Relaxed point defects in GaBeSiN3 (P21)

Each is one defect in a periodic cell, named by the atoms that it adds and removes. Nearby atoms may have rearranged, and its site needn't be the most stable one. Unless it was free, the lattice is the bulk crystal's, which may come from another functional.

N in place of one Ga atom (Be16Ga15N49Si16, charge +4), loosely relaxed in r2SCAN:
96
Lattice="0 9.6959 0 -4.4638 4.8479 -7.7482 -7.4422 4.8479 7.7464" pbc="T T T"
Ga -4.389 7.347 -6.894
Ga -4.46 12.15 -6.857
N -4.511 9.244 -6.717
N -4.448 14.1 -6.733
N -5.864 6.659 -5.895
Si -5.987 9.759 -5.891
Si -5.929 14.616 -5.939
N -5.96 11.507 -5.836
Be -5.63 12.281 -4.399
N -2.923 4.221 -4.303
Be -5.952 7.272 -4.266
Si -2.944 12.122 -4.256
N -5.95 13.967 -4.302
Si -2.93 7.333 -4.154
N -2.948 9.076 -4.241
N -6.033 9.175 -4.248
Be -4.436 4.86 -3.464
N -4.4 6.704 -3.468
Si -7.439 14.519 -3.506
N -7.488 16.291 -3.498
Si -7.537 9.569 -3.419
Be -4.509 9.725 -3.428
N -4.414 11.571 -3.443
N -7.976 11.342 -3.072
N -4.434 4.219 -1.854
N -1.468 4.203 -1.877
N -1.476 9.065 -1.859
N -7.376 13.909 -1.873
Be -1.475 2.47 -1.803
Be -7.418 7.229 -1.815
Si -4.444 7.33 -1.796
N -7.431 8.937 -1.841
N -4.459 9.062 -1.84
Si -4.414 12.185 -1.799
Be -7.261 12.251 -1.769
Be -1.493 7.331 -1.743
N -8.77 11.487 -1.666
N -5.904 6.801 -0.988
Ga -8.916 9.67 -0.951
N -5.887 11.636 -1.008
N -2.969 11.674 -0.959
Ga -8.926 14.459 -0.977
N -8.978 16.377 -0.969
Ga -2.947 4.896 -0.876
N -2.993 6.826 -0.948
Ga -5.966 9.702 -0.905
Ga -2.965 9.75 -0.879
Ga -5.902 14.598 -0.886
Ga -5.949 12.16 0.834
Ga -2.969 2.467 0.921
Ga -8.977 7.249 0.856
Ga -5.979 7.291 0.886
Ga -2.994 7.339 0.929
N -8.96 9.203 0.913
N -2.953 4.401 0.999
N -6.051 9.27 1.002
N -2.94 9.265 0.998
N -5.949 14.05 0.989
N -8.864 13.59 1.106
N -8.892 12.26 1.421
N -7.747 11.576 1.638
Be -4.451 4.873 1.83
N -7.506 6.514 1.781
Be -10.374 9.64 1.792
Si -7.547 9.689 1.771
Be -4.488 9.737 1.824
N -10.084 11.664 1.798
N -4.481 6.632 1.904
N -4.527 11.467 1.866
Si -7.354 14.497 1.858
Be -10.583 14.583 1.926
N -10.429 16.29 1.888
Be -7.538 7.222 3.418
N -7.505 9.149 3.401
N -4.479 4.151 3.473
Si -4.634 7.277 3.479
N -4.449 9.032 3.481
Si -4.493 12.076 3.481
N -7.486 13.91 3.479
Be -7.466 12.187 3.738
N -6.118 6.683 4.176
Be -5.975 9.687 4.242
Be -5.971 4.795 4.269
N -8.965 6.634 4.285
Si -8.934 9.69 4.273
N -8.941 11.485 4.298
N -5.97 11.503 4.295
Si -8.936 14.565 4.295
Si -6.001 7.275 5.783
N -5.959 4.143 5.885
N -5.976 8.999 5.885
Si -5.97 12.107 5.953
N -7.319 6.765 6.775
N -7.432 11.633 6.779
Ga -7.454 9.714 6.875
Ga -7.426 14.543 6.866

N in place of one Ga atom (Be16Ga15N49Si16, charge -2), loosely relaxed in r2SCAN:
96
Lattice="0 9.6959 0 -4.4638 4.8479 -7.7482 -7.4422 4.8479 7.7464" pbc="T T T"
Ga -4.478 11.932 -6.904
N -4.473 9.655 -6.813
N -4.475 13.946 -6.787
N -4.376 7.288 -5.888
Si -5.906 9.779 -5.94
Si -5.85 14.518 -5.922
N -5.711 6.569 -5.792
N -6.013 11.525 -5.805
N -2.969 4.184 -4.266
Si -3.178 7.275 -4.347
N -5.972 9.11 -4.3
N -2.97 9.053 -4.293
N -5.966 13.936 -4.27
Be -5.907 7.249 -4.207
Be -5.961 12.121 -4.235
Si -2.973 12.11 -4.248
Si -7.432 9.684 -3.495
Be -4.459 9.683 -3.473
Si -7.433 14.528 -3.49
N -7.478 16.309 -3.461
Be -4.464 4.818 -3.425
N -7.487 11.464 -3.448
N -4.431 11.528 -3.414
N -4.481 6.626 -3.337
N -1.504 4.202 -1.918
Be -1.485 7.305 -1.868
N -7.429 9.044 -1.885
N -1.478 9.048 -1.89
N -7.434 13.899 -1.879
Be -1.438 2.445 -1.837
N -4.464 4.185 -1.81
Be -7.451 7.3 -1.814
Si -4.464 7.298 -1.759
N -4.461 9.036 -1.829
Be -7.458 12.15 -1.81
Si -4.451 12.148 -1.78
N -5.944 6.799 -0.956
N -8.976 11.649 -1.013
N -5.93 11.64 -0.984
N -2.987 11.649 -0.96
N -8.981 16.496 -0.995
Ga -2.942 4.873 -0.879
N -3.005 6.808 -0.932
Ga -8.94 9.727 -0.928
Ga -5.959 9.718 -0.888
Ga -2.94 9.73 -0.9
Ga -8.953 14.561 -0.918
Ga -5.964 14.563 -0.876
Ga -2.772 2.438 0.911
Ga -8.946 7.299 0.884
Ga -5.956 7.3 0.917
Ga -2.974 7.336 0.928
N -8.891 9.219 0.947
Ga -9.087 12.122 0.86
Ga -5.933 12.131 0.902
N -2.906 4.369 0.99
N -5.968 9.238 1.003
N -2.902 9.277 0.996
N -8.924 14.056 0.957
N -5.977 14.059 1.001
Be -4.446 4.868 1.816
N -7.449 6.6 1.835
Be -10.467 9.618 1.79
Si -7.457 9.743 1.798
Be -4.426 9.751 1.821
N -7.494 11.479 1.809
Be -10.465 14.618 1.796
Si -7.462 14.556 1.797
N -4.469 6.624 1.876
N -10.536 11.311 1.852
N -4.387 11.497 1.858
N -10.386 16.369 1.903
N -7.496 9.119 3.423
Be -7.514 12.109 3.445
N -7.49 13.945 3.427
N -4.417 4.196 3.465
Be -7.464 7.24 3.467
Si -4.46 7.255 3.487
N -4.41 9.042 3.454
Si -4.446 12.112 3.475
Si -8.97 9.719 4.238
N -9.047 11.489 4.221
Si -8.954 14.518 4.248
Be -5.967 4.84 4.261
N -5.92 6.678 4.253
Be -5.963 9.685 4.252
N -5.924 11.536 4.253
N -8.975 16.298 4.256
N -5.949 9.034 5.835
N -5.968 4.198 5.872
Si -6.008 7.288 5.909
Si -5.989 12.157 5.899
N -7.441 6.803 6.633
N -7.441 11.622 6.647
Ga -7.452 9.624 6.84
Ga -7.45 14.643 6.88

N in place of one Ga atom (Be16Ga15N49Si16, charge -4), loosely relaxed in r2SCAN:
96
Lattice="0 9.6959 0 -4.4638 4.8479 -7.7482 -7.4422 4.8479 7.7464" pbc="T T T"
Ga -4.467 11.894 -6.862
N -4.37 9.561 -6.826
N -4.454 13.894 -6.78
Si -5.861 14.528 -5.997
Si -5.819 9.444 -5.889
N -5.976 11.367 -5.82
N -5.424 7.601 -5.473
Si -3.728 7.424 -4.762
N -3.071 9.061 -4.35
Be -5.937 12.073 -4.295
Si -2.944 12.132 -4.251
N -5.942 13.971 -4.32
N -2.921 4.198 -4.247
N -5.97 9.284 -4.071
Be -5.999 7.466 -3.972
Be -4.424 4.852 -3.461
N -7.462 6.645 -3.462
Si -7.394 14.55 -3.521
N -4.494 6.652 -3.353
Si -7.458 9.76 -3.427
Be -4.473 9.772 -3.418
N -7.508 11.523 -3.429
N -4.427 11.571 -3.447
Be -1.427 2.411 -1.85
N -1.477 4.148 -1.905
Be -1.408 7.259 -1.891
N -1.471 9.022 -1.906
N -7.406 13.927 -1.899
N -4.454 4.199 -1.829
Be -7.449 7.324 -1.785
Si -4.404 7.298 -1.782
N -4.44 9.037 -1.813
N -7.461 9.072 -1.833
Be -7.461 12.18 -1.804
Si -4.468 12.163 -1.826
N -5.91 6.815 -0.966
N -5.933 11.65 -1.003
N -3.037 11.613 -1.035
N -8.961 11.674 -0.982
N -8.944 16.494 -0.982
Ga -2.908 4.846 -0.882
N -2.976 6.772 -0.941
Ga -5.946 9.717 -0.886
Ga -2.918 9.698 -0.898
Ga -8.959 9.753 -0.878
Ga -8.929 14.559 -0.919
Ga -5.938 14.585 -0.885
Ga -2.957 2.398 0.81
Ga -2.908 7.247 0.93
Ga -8.92 7.305 0.89
Ga -5.917 7.3 0.907
Ga -9.066 12.129 0.939
Ga -5.951 12.134 0.893
N -2.918 4.308 0.987
N -8.862 9.208 0.96
N -5.947 9.226 0.997
N -2.918 9.19 0.968
N -8.872 14.07 0.951
N -5.95 14.062 0.994
N -1.403 1.643 1.447
Be -4.408 4.866 1.819
N -7.411 6.599 1.83
Be -10.429 9.695 1.823
Si -7.432 9.734 1.81
Be -4.42 9.729 1.81
N -7.44 11.462 1.819
Si -7.432 14.56 1.801
Be -10.416 14.65 1.769
N -4.447 6.617 1.881
N -10.411 11.328 1.868
N -4.448 11.477 1.872
N -10.349 16.371 1.908
N -7.45 9.067 3.415
N -4.39 9.06 3.444
N -7.49 13.936 3.419
N -4.4 4.213 3.478
Be -7.446 7.228 3.466
Si -4.454 7.279 3.478
Be -7.498 12.054 3.487
Si -4.436 12.126 3.478
N -5.897 6.678 4.25
Si -8.997 14.446 4.216
N -8.979 16.252 4.243
Be -5.976 4.841 4.276
Be -5.941 9.692 4.252
Si -8.901 9.752 4.265
N -5.863 11.535 4.286
N -8.76 11.418 4.354
N -5.917 9.031 5.826
N -5.956 4.197 5.883
Si -5.986 7.287 5.911
Si -5.965 12.154 5.925
N -7.42 6.783 6.584
N -7.379 11.608 6.713
Ga -7.429 9.619 6.836
Ga -7.45 14.64 6.909

N in place of one Ga atom (Be16Ga15N49Si16, charge +1, atomic moments summing to 0.8 μB), loosely relaxed in r2SCAN:
96
Lattice="0 9.6959 0 -4.4638 4.8479 -7.7482 -7.4422 4.8479 7.7464" pbc="T T T"
Ga -4.446 12.114 -6.902
N -4.449 14.045 -6.791
N -4.503 8.855 -6.619
N -4.482 7.378 -6.452
Si -5.85 14.593 -5.959
N -5.687 6.764 -5.942
Si -5.986 9.656 -5.883
N -5.901 11.388 -5.918
N -2.956 4.194 -4.308
N -5.991 9.098 -4.252
Be -5.93 12.07 -4.278
Si -2.985 12.09 -4.276
N -5.947 13.995 -4.332
Be -5.936 7.307 -4.179
Si -3.03 7.311 -4.195
N -2.945 9.062 -4.242
Be -4.46 4.83 -3.462
N -7.45 6.626 -3.506
Si -7.461 9.694 -3.467
N -7.462 11.473 -3.484
Si -7.428 14.536 -3.513
N -4.456 6.697 -3.404
Be -4.465 9.706 -3.437
N -4.441 11.537 -3.439
N -4.465 4.203 -1.85
N -1.505 4.199 -1.9
N -1.46 9.025 -1.88
N -7.441 9.054 -1.868
N -7.422 13.904 -1.903
Be -1.476 2.449 -1.84
Be -7.437 7.314 -1.811
Si -4.474 7.323 -1.77
Be -1.483 7.283 -1.814
N -4.468 9.055 -1.827
Be -7.437 12.16 -1.826
Si -4.469 12.163 -1.804
N -5.936 6.805 -0.979
N -3.001 6.819 -0.959
N -8.977 11.638 -0.997
N -2.997 11.65 -0.991
N -5.934 11.657 -0.993
N -8.957 16.494 -0.989
Ga -2.968 4.892 -0.902
Ga -8.948 9.71 -0.912
Ga -5.968 9.737 -0.882
Ga -2.944 9.728 -0.915
Ga -8.917 14.568 -0.922
Ga -5.96 14.572 -0.89
Ga -9.025 12.157 0.848
Ga -2.928 2.459 0.853
Ga -8.95 7.292 0.89
Ga -5.948 7.309 0.899
Ga -2.944 7.318 0.915
Ga -5.957 12.146 0.89
N -2.943 4.368 0.973
N -8.939 9.248 0.98
N -5.983 9.243 0.998
N -2.874 9.291 0.985
N -8.91 14.071 0.965
N -5.977 14.073 0.991
Be -4.472 4.887 1.818
N -7.445 6.62 1.837
Be -10.469 9.681 1.788
Si -7.458 9.74 1.806
Be -4.453 9.747 1.822
N -7.506 11.482 1.823
N -10.714 11.65 1.83
Si -7.442 14.578 1.804
N -4.448 6.643 1.861
N -4.425 11.492 1.86
Be -10.368 14.522 1.866
N -10.446 16.269 1.862
N -7.478 9.11 3.433
Be -7.46 12.119 3.445
N -7.476 13.951 3.433
N -4.426 4.2 3.467
Be -7.441 7.252 3.46
Si -4.451 7.266 3.475
N -4.412 9.05 3.452
Si -4.455 12.118 3.478
Si -8.943 9.673 4.236
N -9.009 11.459 4.209
N -8.976 16.312 4.247
Be -5.955 4.824 4.264
N -5.907 6.674 4.259
Be -5.955 9.683 4.257
N -5.925 11.523 4.274
Si -8.914 14.537 4.269
N -5.976 4.16 5.886
Si -5.973 7.283 5.898
N -5.939 9.025 5.87
Si -5.968 12.118 5.923
N -7.443 6.794 6.624
N -7.42 11.531 6.754
Ga -7.435 14.63 6.838
Ga -7.444 9.545 6.87

N in place of one Ga atom (Be16Ga15N49Si16, charge +3, atomic moments summing to 0.8 μB), loosely relaxed in r2SCAN:
96
Lattice="0 9.6959 0 -4.4638 4.8479 -7.7482 -7.4422 4.8479 7.7464" pbc="T T T"
Ga -4.369 7.332 -6.882
Ga -4.45 12.149 -6.86
N -4.503 9.238 -6.717
N -4.45 14.1 -6.734
N -5.869 6.657 -5.898
Si -5.977 9.756 -5.895
Si -5.929 14.615 -5.94
N -5.956 11.505 -5.839
Be -5.628 12.281 -4.4
N -2.925 4.226 -4.301
Be -5.949 7.267 -4.266
N -6.031 9.173 -4.251
Si -2.94 12.126 -4.258
N -5.954 13.967 -4.302
Si -2.925 7.327 -4.174
N -2.949 9.08 -4.233
Be -4.433 4.866 -3.461
N -4.402 6.706 -3.465
Si -7.442 14.516 -3.496
N -7.487 16.289 -3.498
Si -7.536 9.564 -3.422
Be -4.491 9.718 -3.432
N -4.413 11.575 -3.443
N -7.975 11.338 -3.079
N -1.466 4.201 -1.875
N -1.475 9.065 -1.854
N -7.382 13.908 -1.87
Be -1.473 2.469 -1.807
N -4.436 4.218 -1.849
Be -7.428 7.223 -1.81
Si -4.446 7.327 -1.798
Be -1.486 7.323 -1.764
N -7.43 8.935 -1.842
N -4.46 9.062 -1.838
Si -4.419 12.184 -1.795
Be -7.264 12.253 -1.764
N -8.763 11.484 -1.676
N -5.905 6.798 -0.986
N -5.891 11.637 -1.001
N -2.972 11.673 -0.959
N -8.981 16.369 -0.965
Ga -2.944 4.897 -0.877
N -2.995 6.825 -0.947
Ga -8.916 9.673 -0.949
Ga -5.966 9.701 -0.9
Ga -2.963 9.746 -0.88
Ga -8.923 14.426 -0.903
Ga -5.91 14.593 -0.878
Ga -2.974 2.466 0.921
Ga -8.974 7.273 0.854
Ga -5.985 7.293 0.89
Ga -2.994 7.333 0.927
N -8.95 9.229 0.915
Ga -5.982 12.153 0.856
N -2.95 4.4 0.999
N -6.046 9.267 1.004
N -2.941 9.261 0.998
N -5.964 14.052 0.996
N -8.875 13.654 1.084
N -8.91 12.242 1.348
Be -4.464 4.869 1.83
N -7.509 6.526 1.781
Be -10.368 9.699 1.791
Si -7.538 9.734 1.777
Be -4.49 9.736 1.821
N -7.705 11.598 1.759
N -10.128 11.655 1.828
N -4.481 6.629 1.904
N -4.527 11.466 1.863
Si -7.394 14.496 1.854
Be -10.532 14.563 1.909
N -10.423 16.293 1.888
Be -7.538 7.231 3.413
N -7.505 9.149 3.402
N -4.477 4.146 3.471
Si -4.635 7.276 3.477
N -4.446 9.029 3.479
Si -4.495 12.07 3.48
N -7.488 13.923 3.481
Be -7.478 12.149 3.603
N -6.118 6.686 4.173
Be -5.989 4.785 4.265
N -8.966 6.635 4.287
Si -8.933 9.698 4.275
Be -5.971 9.687 4.252
N -8.948 11.485 4.314
N -5.967 11.5 4.288
Si -8.934 14.558 4.297
Si -5.998 7.279 5.779
N -5.957 4.139 5.885
N -5.966 8.998 5.887
Si -5.968 12.099 5.943
N -7.314 6.765 6.772
N -7.43 11.63 6.777
Ga -7.445 9.708 6.876
Ga -7.423 14.541 6.864

N in place of one Ga atom (Be16Ga15N49Si16, charge -1, atomic moments summing to 0.7 μB), loosely relaxed in r2SCAN:
96
Lattice="0 9.6959 0 -4.4638 4.8479 -7.7482 -7.4422 4.8479 7.7464" pbc="T T T"
Ga -4.468 12.017 -6.909
N -4.465 9.439 -6.784
N -4.468 13.974 -6.795
Si -5.901 9.751 -5.945
Si -5.861 14.499 -5.94
N -5.723 6.57 -5.848
N -4.45 7.249 -5.846
N -5.975 11.5 -5.849
N -2.961 4.187 -4.278
N -2.956 9.041 -4.282
N -5.976 9.107 -4.299
Be -5.952 12.106 -4.252
Si -2.979 12.102 -4.259
N -5.962 13.946 -4.287
Be -5.925 7.272 -4.194
Si -3.071 7.279 -4.241
Si -7.436 9.688 -3.496
Be -4.463 9.683 -3.47
N -7.48 11.468 -3.46
Si -7.433 14.527 -3.494
N -7.465 16.312 -3.477
Be -4.459 4.819 -3.435
N -4.46 6.65 -3.355
N -4.433 11.528 -3.422
N -1.499 4.202 -1.911
N -7.432 9.049 -1.885
N -1.472 9.044 -1.89
N -7.432 13.901 -1.883
Be -1.441 2.447 -1.832
N -4.464 4.19 -1.823
Be -7.446 7.306 -1.813
Si -4.467 7.306 -1.757
Be -1.474 7.304 -1.837
N -4.464 9.041 -1.831
Be -7.455 12.154 -1.812
Si -4.455 12.151 -1.787
N -5.942 6.801 -0.963
N -8.986 11.649 -0.998
N -5.932 11.646 -0.987
N -2.989 11.649 -0.965
N -8.972 16.498 -0.994
Ga -2.946 4.876 -0.889
N -3 6.811 -0.941
Ga -8.942 9.725 -0.927
Ga -5.963 9.725 -0.889
Ga -2.942 9.73 -0.907
Ga -8.948 14.564 -0.919
Ga -5.963 14.565 -0.879
Ga -2.83 2.46 0.893
Ga -8.951 7.3 0.885
Ga -5.957 7.305 0.911
Ga -2.973 7.323 0.923
Ga -9.086 12.141 0.864
Ga -5.946 12.137 0.897
N -2.913 4.377 0.984
N -8.915 9.234 0.958
N -5.979 9.243 1
N -2.904 9.272 0.988
N -8.923 14.062 0.961
N -5.979 14.063 0.998
Be -4.453 4.874 1.815
N -7.452 6.608 1.834
Be -10.477 9.636 1.791
Si -7.463 9.744 1.799
Be -4.438 9.748 1.82
N -7.509 11.484 1.815
Be -10.46 14.594 1.795
Si -7.458 14.564 1.797
N -4.468 6.63 1.871
N -10.629 11.375 1.886
N -4.401 11.495 1.858
N -10.413 16.343 1.885
N -7.488 9.115 3.423
Be -7.482 12.116 3.446
N -7.483 13.948 3.427
N -4.419 4.199 3.463
Be -7.455 7.242 3.464
Si -4.459 7.26 3.484
N -4.412 9.046 3.452
Si -4.446 12.117 3.475
Si -8.953 9.692 4.243
N -9.012 11.473 4.232
N -8.977 16.302 4.25
Be -5.96 4.841 4.261
N -5.916 6.68 4.257
Be -5.958 9.684 4.256
N -5.919 11.535 4.26
Si -8.939 14.527 4.25
N -5.95 9.038 5.843
N -5.968 4.192 5.872
Si -6.011 7.292 5.911
Si -5.98 12.153 5.908
N -7.442 6.806 6.645
N -7.43 11.608 6.685
Ga -7.449 9.615 6.863
Ga -7.444 14.648 6.86

N in place of one Ga atom (Be16Ga15N49Si16, charge -3, atomic moments summing to 0.7 μB), loosely relaxed in r2SCAN:
96
Lattice="0 9.6959 0 -4.4638 4.8479 -7.7482 -7.4422 4.8479 7.7464" pbc="T T T"
Ga -4.463 11.961 -6.869
N -4.37 9.487 -6.806
N -4.443 13.932 -6.79
N -5.908 6.525 -6.19
Si -5.848 14.501 -5.992
Si -5.829 9.493 -5.9
N -5.961 11.379 -5.839
N -5.319 7.594 -5.577
Si -3.605 7.399 -4.694
N -2.926 4.191 -4.251
N -3.056 9.064 -4.343
Be -5.939 12.064 -4.294
Si -2.95 12.124 -4.253
N -5.941 13.974 -4.324
N -5.988 9.253 -4.106
Be -5.97 7.465 -3.982
Be -4.426 4.838 -3.461
N -7.445 6.653 -3.484
N -4.436 11.556 -3.45
Si -7.399 14.551 -3.52
N -4.504 6.658 -3.367
Si -7.469 9.755 -3.432
Be -4.481 9.758 -3.427
N -7.5 11.518 -3.438
N -1.477 4.156 -1.903
Be -1.421 7.26 -1.894
N -1.473 9.021 -1.905
N -7.408 13.927 -1.902
Be -1.428 2.418 -1.849
N -4.455 4.196 -1.832
Be -7.449 7.324 -1.786
Si -4.413 7.298 -1.777
N -4.449 9.035 -1.818
N -7.455 9.069 -1.841
Be -7.463 12.178 -1.809
Si -4.473 12.159 -1.828
N -5.914 6.814 -0.972
N -3.035 11.616 -1.029
N -8.962 11.671 -0.985
N -5.935 11.652 -1
N -8.94 16.493 -0.987
Ga -2.913 4.851 -0.887
N -2.983 6.777 -0.941
Ga -5.95 9.721 -0.881
Ga -2.923 9.698 -0.906
Ga -8.955 9.75 -0.881
Ga -8.93 14.558 -0.918
Ga -5.941 14.581 -0.885
Ga -2.993 2.419 0.803
Ga -8.916 7.296 0.889
Ga -5.924 7.298 0.906
Ga -2.918 7.259 0.929
Ga -9.054 12.131 0.926
Ga -5.958 12.138 0.895
N -2.913 4.32 0.991
N -8.858 9.2 0.958
N -5.949 9.225 0.999
N -2.905 9.215 0.973
N -8.875 14.071 0.953
N -5.952 14.065 0.995
Be -4.418 4.872 1.822
N -7.415 6.598 1.837
Be -10.403 9.701 1.822
Si -7.433 9.733 1.816
Be -4.432 9.732 1.815
N -7.443 11.461 1.821
Be -10.418 14.638 1.768
Si -7.433 14.559 1.805
N -4.447 6.623 1.881
N -10.379 11.318 1.875
N -4.45 11.477 1.872
N -10.368 16.364 1.896
N -7.453 9.069 3.423
N -4.39 9.06 3.446
N -7.489 13.936 3.425
N -4.409 4.21 3.475
Be -7.443 7.23 3.47
Si -4.459 7.277 3.483
Be -7.513 12.055 3.486
Si -4.445 12.125 3.481
Si -8.986 14.457 4.221
N -8.983 16.258 4.243
Be -5.973 4.839 4.278
N -5.9 6.679 4.263
Si -8.906 9.749 4.261
Be -5.947 9.685 4.259
N -8.802 11.428 4.345
N -5.871 11.526 4.289
N -5.926 9.028 5.838
N -5.954 4.187 5.883
Si -5.999 7.282 5.927
Si -5.96 12.145 5.924
N -7.44 6.776 6.606
N -7.382 11.608 6.728
Ga -7.432 9.623 6.848
Ga -7.444 14.631 6.876

N in place of one Si atom (Be16Ga16N49Si15, charge +1), loosely relaxed in r2SCAN:
96
Lattice="0 9.6959 0 -4.4638 4.8479 -7.7482 -7.4422 4.8479 7.7464" pbc="T T T"
Ga -4.468 7.301 -6.864
Ga -4.457 12.143 -6.863
N -4.484 9.228 -6.777
N -4.475 14.074 -6.759
N -5.953 6.621 -5.896
Si -5.945 9.738 -5.948
N -5.948 11.474 -5.898
Si -5.955 14.582 -5.938
N -2.952 4.194 -4.294
Be -5.954 7.264 -4.271
Si -2.992 7.276 -4.25
N -5.978 9.112 -4.314
N -2.953 9.051 -4.273
Be -5.953 12.112 -4.28
Si -2.976 12.101 -4.263
N -5.98 13.958 -4.307
Be -4.478 4.84 -3.471
Si -7.435 9.689 -3.503
Be -4.477 9.69 -3.466
N -7.479 11.47 -3.475
Si -7.431 14.539 -3.486
N -7.474 16.32 -3.461
N -4.444 6.693 -3.43
N -4.435 11.532 -3.446
N -1.439 4.203 -1.969
N -4.467 4.199 -1.856
N -7.431 9.043 -1.896
N -1.478 9.055 -1.884
N -7.425 13.903 -1.88
Be -1.471 2.46 -1.847
Be -7.433 7.303 -1.813
Si -4.472 7.31 -1.792
Be -1.484 7.311 -1.819
N -4.491 9.05 -1.811
Be -7.435 12.164 -1.827
Si -4.464 12.159 -1.815
N -5.933 6.808 -0.956
N -2.999 6.805 -0.982
N -5.931 11.642 -0.993
N -8.962 11.657 -0.982
N -2.999 11.667 -0.982
Ga -2.942 4.873 -0.939
Ga -8.876 9.744 -0.897
Ga -6 9.73 -0.877
Ga -2.967 9.737 -0.902
Ga -8.921 14.563 -0.9
Ga -5.952 14.562 -0.873
N -8.954 16.509 -0.944
Ga -2.985 2.459 0.897
Ga -8.899 7.309 0.934
Ga -5.991 7.31 0.926
Ga -2.988 7.298 0.893
Ga -8.949 12.08 0.902
Ga -5.95 12.073 0.893
N -2.938 4.388 0.951
N -2.97 9.233 0.974
N -8.892 14.014 0.974
N -5.985 14.005 0.999
N -8.714 9.278 1.062
N -6.178 9.275 1.099
Be -4.472 4.873 1.809
N -7.453 9.733 1.796
N -7.445 11.241 1.845
Si -7.438 14.527 1.812
Be -10.422 14.568 1.811
N -7.438 6.561 1.858
N -4.49 6.639 1.872
Be -10.445 9.757 1.872
Be -4.484 9.758 1.887
N -10.443 11.473 1.893
N -4.47 11.473 1.897
N -10.413 16.33 1.868
N -7.459 9.182 3.234
Be -7.436 7.21 3.427
N -7.471 13.899 3.439
N -4.425 4.201 3.466
Si -4.462 7.262 3.487
N -4.421 9.048 3.474
Be -7.442 12.023 3.506
Si -4.455 12.119 3.5
Si -8.948 9.715 4.181
Be -5.908 9.715 4.226
Si -8.931 14.52 4.249
Be -5.938 4.822 4.275
N -5.933 6.687 4.291
N -8.972 11.476 4.261
N -5.915 11.533 4.316
N -8.953 16.312 4.255
N -5.958 9.052 5.848
N -5.931 4.202 5.93
Si -5.963 7.314 5.922
Si -5.948 12.159 5.956
N -7.418 6.807 6.747
N -7.42 11.651 6.749
Ga -7.441 9.725 6.829
Ga -7.447 14.578 6.854

N in place of one Si atom (Be16Ga16N49Si15, charge -1), loosely relaxed in r2SCAN:
96
Lattice="0 9.6959 0 -4.4638 4.8479 -7.7482 -7.4422 4.8479 7.7464" pbc="T T T"
Ga -4.475 7.327 -6.863
Ga -4.46 12.155 -6.855
N -4.49 9.251 -6.773
N -4.437 14.086 -6.748
N -5.944 6.633 -5.891
Si -5.961 9.743 -5.946
N -5.953 11.475 -5.898
Si -5.898 14.592 -5.929
N -2.996 4.213 -4.257
Be -5.963 7.265 -4.275
Si -3.007 7.293 -4.252
N -5.992 9.112 -4.32
N -2.935 9.069 -4.308
Be -5.959 12.109 -4.276
Si -2.988 12.125 -4.256
N -5.976 13.961 -4.299
Be -4.491 4.839 -3.456
N -4.454 6.679 -3.45
Si -7.448 9.684 -3.486
Be -4.453 9.687 -3.511
N -7.488 11.464 -3.467
N -4.442 11.539 -3.451
Si -7.449 14.528 -3.498
N -7.488 16.312 -3.465
N -4.428 9.03 -1.964
N -1.491 4.214 -1.898
N -7.426 9.045 -1.879
N -1.473 9.072 -1.889
N -7.449 13.897 -1.889
Be -1.499 2.464 -1.828
N -4.478 4.194 -1.845
Be -7.425 7.295 -1.813
Si -4.487 7.306 -1.818
Be -1.507 7.332 -1.808
Be -7.441 12.156 -1.823
Si -4.484 12.155 -1.808
N -5.94 6.754 -1.008
N -3.02 6.817 -0.968
N -5.95 11.638 -1.019
N -3.021 11.645 -0.978
N -8.976 11.667 -0.965
Ga -2.985 4.889 -0.898
Ga -5.901 9.694 -0.934
Ga -2.997 9.702 -0.896
Ga -5.974 14.529 -0.858
Ga -8.933 14.585 -0.913
N -8.967 16.525 -0.944
Ga -8.864 9.742 -0.83
N -5.509 9.159 0.751
Ga -2.998 2.443 0.899
Ga -3.018 7.322 0.915
Ga -8.893 7.369 0.943
Ga -5.918 7.393 0.874
Ga -6.009 11.917 0.919
Ga -8.966 12.134 0.922
N -2.946 4.372 0.964
N -2.824 9.228 0.963
N -6.005 13.948 1.006
N -8.9 14.069 0.965
N -8.912 9.327 1.141
Be -4.489 4.843 1.822
N -7.405 6.619 1.832
Be -4.391 9.711 1.764
Be -10.41 14.599 1.804
Si -7.425 14.568 1.8
N -4.482 6.574 1.89
Be -10.446 9.767 1.86
N -7.707 9.79 1.934
N -7.564 11.279 1.918
N -10.468 11.505 1.896
N -4.458 11.465 1.901
N -10.413 16.349 1.876
N -7.59 9.209 3.331
Be -7.451 7.286 3.414
N -4.421 9.031 3.449
N -7.476 13.944 3.438
N -4.436 4.19 3.483
Si -4.47 7.251 3.474
Be -7.488 12.052 3.502
Si -4.468 12.108 3.493
Be -5.97 9.706 4.179
Si -8.933 14.546 4.247
Be -5.944 4.837 4.283
N -8.968 6.639 4.262
N -5.943 6.7 4.296
Si -9.003 9.725 4.251
N -9.013 11.495 4.298
N -5.936 11.544 4.312
N -5.978 9.061 5.845
N -5.926 4.22 5.936
Si -5.968 7.32 5.926
Si -5.953 12.177 5.95
N -7.431 6.818 6.752
Ga -7.456 9.741 6.832
N -7.428 11.667 6.752
Ga -7.447 14.585 6.862
